Relaxed crystal structures

In3GaO6 (Cm), relaxed in r2SCAN:
{"group": "Cm", "cell": {"a": 13.13, "b": 3.307, "c": 6.217, "beta": 102.15}, "sites": [["Ga", "2a", 0.088, 0, 0.793], ["In", "2a", 0.9025, 0, 0.1899], ["In", "2a", 0.34, 0, 0.6727], ["In", "2a", 0.6505, 0, 0.3119], ["O", "2a", 0.1543, 0, 0.0889], ["O", "2a", 0.1634, 0, 0.5663], ["O", "2a", 0.5124, 0, 0.7577], ["O", "2a", 0.828, 0, 0.8747], ["O", "2a", 0.8182, 0, 0.4334], ["O", "2a", 0.4894, 0, 0.2692]]}

In3GaO6 (Pna21), relaxed in r2SCAN:
{"group": "Pna2_1", "cell": {"a": 5.491, "b": 9.303, "c": 9.967}, "sites": [["In", "4a", 0.6871, 0.8399, 0], ["In", "4a", 0.18, 0.3504, 0.7794], ["Ga", "4a", 0.8391, 0.6588, 0.7007], ["In", "4a", 0.6707, 0.4614, 1.002], ["O", "4a", 0.3473, 0.845, 0.8875], ["O", "4a", 0.0113, 0.5003, 0.6318], ["O", "4a", 0.5198, 0.6819, 0.643], ["O", "4a", 0.5349, 0.6723, 0.12], ["O", "4a", 0.8423, 0.3268, 0.8688], ["O", "4a", 0.3562, 0.5026, 0.8942]]}
